Relaxed surfaces of Hf4CS (P-6m2)

Miller indices refer to the conventional cell with roughly a = 3.3 Å, c = 22.2 Å. A slab's termination, or an adsorbate's site, needn't be the most stable one. Unless it was free, the lattice is the bulk crystal's, which may come from another functional.

A (0001) slab with C beyond the crystal's formula (C4Hf12S3), relaxed in r2SCAN:
19
Lattice="3.3194 0 0 -1.6597 2.8747 0 0 0 45.8502" pbc="T T F"
Hf 0 1.916 7.532
C 1.66 0.958 8.762
Hf 0 0 9.98
S 0 1.916 11.807
Hf 0 0 13.627
C 1.66 0.958 14.807
Hf 0 1.916 16.114
Hf 0 0 18.725
Hf 0 1.916 21.131
S 1.66 0.958 22.925
Hf 0 1.916 24.719
Hf 0 0 27.125
Hf 0 1.916 29.737
C 1.66 0.958 31.043
Hf 0 0 32.223
S 0 1.916 34.043
Hf 0 0 35.87
C 1.66 0.958 37.088
Hf 0 1.916 38.318

A (0001) slab with Hf8S2 beyond the crystal's formula (C6Hf32S8), relaxed in r2SCAN:
46
Lattice="3.3194 0 0 0 5.7494 0 0 0 59.4695" pbc="T T F"
S 1.66 4.735 7.659
Hf 0 5.677 9.288
Hf 1.66 2.946 9.373
C 0 3.85 10.537
Hf 0 1.973 11.85
Hf 1.66 4.755 11.833
Hf 0 0.013 14.407
Hf 1.66 2.873 14.399
Hf 0 1.919 16.827
Hf 1.66 4.791 16.813
S 1.66 0.958 18.611
S 0 3.836 18.612
Hf 0 1.918 20.403
Hf 1.66 4.792 20.405
Hf 0 0.002 22.81
Hf 1.66 2.876 22.81
Hf 0 1.916 25.427
Hf 1.66 4.791 25.427
C 1.66 0.958 26.732
C 0 3.833 26.732
Hf 0 0 27.906
Hf 1.66 2.875 27.906
S 0 1.917 29.735
S 1.66 4.791 29.735
Hf 0 0 31.564
Hf 1.66 2.875 31.563
C 1.66 0.958 32.737
C 0 3.833 32.738
Hf 0 1.916 34.042
Hf 1.66 4.791 34.042
Hf 0 0.002 36.659
Hf 1.66 2.876 36.659
Hf 0 1.918 39.066
Hf 1.66 4.792 39.065
S 1.66 0.958 40.858
S 0 3.836 40.858
Hf 0 1.919 42.642
Hf 1.66 4.791 42.656
Hf 0 0.013 45.063
Hf 1.66 2.873 45.07
Hf 0 1.973 47.62
Hf 1.66 4.755 47.637
C 0 3.85 48.932
Hf 1.66 2.946 50.096
Hf 0 5.677 50.182
S 1.66 4.735 51.811

A (0001) slab with Hf16S4 beyond the crystal's formula (C4Hf32S8), relaxed in r2SCAN:
44
Lattice="3.3194 0 0 0 5.7494 0 0 0 59.4695" pbc="T T F"
S 1.66 4.653 7.805
Hf 0 0.016 9.39
Hf 1.66 2.91 9.548
Hf 0 1.887 11.882
Hf 1.66 4.825 11.883
Hf 0 0.017 14.416
Hf 1.66 2.871 14.413
Hf 0 1.922 16.827
Hf 1.66 4.796 16.824
S 1.66 0.963 18.612
S 0 3.838 18.611
Hf 0 1.922 20.406
Hf 1.66 4.796 20.406
Hf 0 0.005 22.812
Hf 1.66 2.88 22.812
Hf 0 1.919 25.427
Hf 1.66 4.794 25.427
C 1.66 0.961 26.732
C 0 3.836 26.733
Hf 0 0.003 27.906
Hf 1.66 2.878 27.906
S 0 1.92 29.735
S 1.66 4.794 29.735
Hf 0 0.003 31.563
Hf 1.66 2.878 31.563
C 1.66 0.961 32.737
C 0 3.836 32.737
Hf 0 1.919 34.042
Hf 1.66 4.794 34.042
Hf 0 0.005 36.658
Hf 1.66 2.88 36.658
Hf 0 1.922 39.063
Hf 1.66 4.796 39.064
S 1.66 0.963 40.857
S 0 3.838 40.858
Hf 0 1.922 42.643
Hf 1.66 4.796 42.645
Hf 0 0.017 45.054
Hf 1.66 2.871 45.056
Hf 0 1.887 47.587
Hf 1.66 4.825 47.586
Hf 1.66 2.91 49.921
Hf 0 0.016 50.079
S 1.66 4.653 51.664
